Relaxed surfaces of ZrSiNi2Al4 (I4/mmm)

Miller indices refer to the conventional cell with roughly a = 4.0 Å, c = 14.3 Å. A slab's termination, or an adsorbate's site, needn't be the most stable one. Unless it was free, the lattice is the bulk crystal's, which may come from another functional.

A (001) slab (8 Al, 4 Ni, 2 Si and 2 Zr atoms), relaxed in r2SCAN+rVV10 with the first 6 atoms held:
16
Lattice="3.947 0 0 0 3.947 0 0 0 27.3148" pbc="T T F"
Si 0 0 12.58
Zr 1.973 1.973 12.58
Al 1.973 0 14.735
Al 0 1.973 14.735
Ni 1.973 1.973 16.048
Ni 0 0 16.347
Al 1.973 0 7.49
Al 0 1.973 7.49
Ni 0 0 8.796
Ni 1.973 1.973 9.087
Al 1.973 0 10.415
Al 0 1.973 10.415
Al 1.973 0 17.677
Al 0 1.973 17.677
Zr 0 0 19.789
Si 1.973 1.973 19.88

A (114) slab (20 Al, 10 Ni, 5 Si and 5 Zr atoms), relaxed in r2SCAN+rVV10:
40
Lattice="5.5819 0 0 2.7909 9.1381 0 0 0 24.2625" pbc="T T F"
Al 1.348 1.375 7.397
Al 4.233 1.375 7.396
Si 2.791 3.936 7.604
Ni 2.791 8.446 7.716
Zr 5.582 3.884 7.829
Al 4.189 6.525 7.776
Al 6.974 6.525 7.776
Ni 5.581 8.661 7.82
Al 4.188 8.854 9.675
Al 6.976 8.854 9.675
Ni 5.582 6.747 9.807
Si 5.582 2.185 9.867
Zr 2.791 2.274 9.982
Ni 2.79 6.933 10
Al 4.191 4.845 10.109
Al 6.972 4.845 10.109
Al 4.18 7.186 11.9
Al 6.983 7.185 11.9
Ni 2.791 5.058 12.015
Si 2.791 0.614 12.131
Zr 5.582 0.614 12.131
Ni 5.581 5.308 12.248
Al 1.39 3.181 12.363
Al 4.193 3.18 12.362
Al 4.182 5.521 14.153
Al 6.982 5.521 14.153
Ni 5.582 3.433 14.263
Zr 5.582 8.093 14.281
Si 2.791 8.181 14.395
Ni 2.791 3.619 14.456
Al 1.397 1.512 14.588
Al 4.185 1.512 14.588
Ni 2.791 1.706 16.443
Zr 2.791 6.482 16.434
Ni 5.582 1.92 16.547
Al 1.399 3.841 16.486
Al 4.184 3.841 16.487
Si 5.582 6.43 16.659
Al 4.14 8.991 16.866
Al 7.025 8.991 16.866

A (101) slab (24 Al, 12 Ni, 6 Si and 6 Zr atoms), relaxed in r2SCAN+rVV10:
48
Lattice="7.7548 0 0 2.0089 7.6341 0 0 0 26.4236" pbc="T T F"
Si 1.934 5.617 7.759
Al 2.585 3.248 7.996
Al 3.659 7.363 7.994
Ni 3.481 1.133 8.59
Ni 4.262 5.002 8.599
Al 5.224 2.744 8.734
Al 6.154 6.511 8.737
Zr 6.698 0.201 9.42
Zr 7.748 4.164 9.415
Al 1.426 1.664 9.891
Al 2.491 5.473 10.175
Ni 3.219 3.2 10.36
Ni 4.244 7.085 10.37
Al 4.252 0.94 10.737
Al 5.225 4.734 10.71
Si 6.741 2.309 11.222
Si 7.738 6.126 11.286
Al 1.465 3.653 11.862
Al 2.496 7.548 11.879
Ni 2.502 1.379 12.295
Ni 3.544 5.193 12.337
Al 5.263 6.784 12.63
Al 4.243 2.96 12.659
Zr 5.746 0.529 13.212
Zr 6.75 4.346 13.212
Al 8.238 1.907 13.793
Al 9.257 5.732 13.765
Ni 2.202 3.498 14.087
Ni 3.243 7.312 14.128
Al 3.25 1.144 14.545
Al 4.281 5.039 14.562
Si 5.762 2.566 15.137
Si 6.759 6.383 15.202
Al 7.24 0.118 15.686
Al 8.276 3.957 15.713
Ni 1.502 1.606 16.054
Ni 2.527 5.492 16.063
Al 3.255 3.219 16.249
Al 4.319 7.028 16.533
Zr 4.793 0.857 17.004
Zr 5.753 4.527 17.008
Al 7.346 2.18 17.687
Al 8.277 5.947 17.69
Ni 1.484 3.69 17.825
Ni 2.265 7.558 17.834
Al 2.087 1.328 18.429
Al 3.161 5.443 18.427
Si 3.812 3.074 18.664

A (116) slab (48 Al, 24 Ni, 12 Si and 12 Zr atoms), relaxed in r2SCAN+rVV10:
96
Lattice="5.5819 0 0 0 22.1315 0 0 0 25.9488" pbc="T T F"
Si 2.791 0.281 7.694
Zr 0 22.037 7.688
Al 1.389 2.528 8.125
Al 4.193 2.528 8.125
Al 1.407 13.697 8.126
Al 4.175 13.697 8.126
Ni 2.791 15.553 8.303
Al 1.44 17.565 8.429
Al 4.142 17.565 8.429
Ni 2.791 4.407 8.464
Al 1.434 6.465 8.54
Al 4.147 6.465 8.54
Ni 0 15.681 8.467
Ni 0 4.575 8.595
Si 0 19.773 9.031
Si 0 8.868 9.252
Zr 2.791 20.019 9.278
Zr 2.791 8.794 9.489
Al 1.389 11.303 9.878
Al 4.193 11.303 9.878
Ni 0 13.246 9.983
Al 1.388 0.371 10.077
Al 4.193 0.371 10.077
Ni 0 2.289 10.128
Ni 2.791 13.435 10.229
Al 1.399 15.43 10.335
Al 4.183 15.43 10.335
Ni 2.791 2.432 10.405
Al 1.391 4.373 10.458
Al 4.19 4.373 10.458
Si 2.791 17.85 10.997
Si 2.791 6.726 11.146
Zr 0 17.912 11.118
Zr 0 6.812 11.273
Al 1.396 20.354 11.83
Al 4.186 20.354 11.83
Al 1.398 9.289 11.922
Al 4.184 9.289 11.922
Ni 2.791 11.214 11.854
Ni 2.791 0.141 11.984
Ni 0 11.393 12.098
Al 1.402 13.312 12.145
Al 4.18 13.312 12.145
Ni 0 0.339 12.213
Al 1.392 2.27 12.29
Al 4.19 2.27 12.29
Si 0 15.786 12.892
Zr 2.791 15.802 12.91
Zr 2.791 4.725 13.039
Si 0 4.741 13.057
Al 1.392 18.256 13.659
Al 4.19 18.256 13.659
Ni 0 20.188 13.736
Al 1.402 7.215 13.804
Al 4.18 7.215 13.804
Ni 0 9.134 13.851
Al 1.398 11.238 14.026
Al 4.184 11.238 14.026
Ni 2.791 20.386 13.965
Al 1.396 0.173 14.119
Al 4.186 0.173 14.119
Ni 2.791 9.313 14.095
Zr 0 13.715 14.676
Zr 0 2.615 14.831
Si 2.791 13.801 14.803
Si 2.791 2.676 14.952
Al 1.391 16.154 15.491
Al 4.19 16.154 15.491
Ni 2.791 18.095 15.544
Al 1.399 5.097 15.614
Al 4.183 5.097 15.614
Ni 2.791 7.091 15.72
Ni 0 18.237 15.821
Al 1.388 20.156 15.872
Al 4.193 20.156 15.872
Ni 0 7.281 15.966
Al 1.389 9.223 16.07
Al 4.193 9.223 16.07
Zr 2.791 11.733 16.46
Zr 2.791 0.508 16.671
Si 0 11.659 16.697
Si 0 0.754 16.918
Al 1.434 14.062 17.409
Al 4.147 14.062 17.409
Ni 0 15.952 17.354
Al 1.44 2.962 17.52
Al 4.142 2.962 17.52
Ni 0 4.846 17.482
Ni 2.791 16.12 17.485
Ni 2.791 4.974 17.646
Al 1.407 6.83 17.823
Al 4.175 6.83 17.823
Al 1.389 17.999 17.824
Al 4.193 17.999 17.824
Si 2.791 20.246 18.255
Zr 0 20.621 18.261

A (112) slab (32 Al, 16 Ni, 8 Si and 8 Zr atoms), relaxed in r2SCAN+rVV10:
64
Lattice="5.5819 0 0 0 15.5095 0 0 0 25.4157" pbc="T T F"
Si 2.791 15.171 7.514
Zr 0 15.344 7.676
Al 1.358 12.878 8.002
Al 4.224 12.878 8.002
Al 1.337 5.175 8.103
Al 4.245 5.175 8.103
Ni 0 3.25 8.741
Ni 2.791 3.479 8.893
Ni 0 11.052 8.897
Ni 2.791 11.234 8.953
Al 1.404 1.486 9.466
Al 4.178 1.486 9.466
Al 1.386 9.237 9.464
Al 4.196 9.237 9.464
Si 0 6.875 9.803
Zr 2.791 6.712 10.135
Si 0 14.396 10.15
Zr 2.791 14.469 10.239
Al 1.396 4.182 10.62
Al 4.186 4.182 10.62
Al 1.4 11.972 10.669
Al 4.182 11.972 10.669
Ni 2.791 2.171 11.311
Ni 2.791 9.974 11.351
Ni 0 2.476 11.484
Ni 0 10.252 11.522
Al 1.393 8.255 12.134
Al 4.189 8.255 12.134
Al 1.392 0.502 12.193
Al 4.19 0.502 12.193
Si 2.791 5.738 12.639
Zr 0 5.751 12.659
Zr 0 13.496 12.757
Si 2.791 13.508 12.777
Al 1.392 3.234 13.222
Al 4.19 3.234 13.222
Al 1.393 10.991 13.282
Al 4.189 10.991 13.282
Ni 0 1.261 13.932
Ni 0 8.995 13.894
Ni 2.791 1.566 14.105
Ni 2.791 9.273 14.064
Al 1.4 7.274 14.747
Al 4.182 7.274 14.747
Al 1.396 15.064 14.796
Al 4.186 15.064 14.796
Zr 2.791 4.777 15.177
Si 0 4.85 15.266
Zr 2.791 12.534 15.28
Si 0 12.371 15.613
Al 1.404 2.251 15.95
Al 4.178 2.251 15.95
Al 1.386 10.01 15.951
Al 4.196 10.01 15.951
Ni 2.791 0.258 16.522
Ni 2.791 8.012 16.462
Ni 0 8.195 16.519
Ni 0 0.487 16.675
Al 1.337 14.071 17.312
Al 4.245 14.071 17.312
Al 1.358 6.368 17.414
Al 4.224 6.368 17.414
Zr 0 3.902 17.74
Si 2.791 4.076 17.902
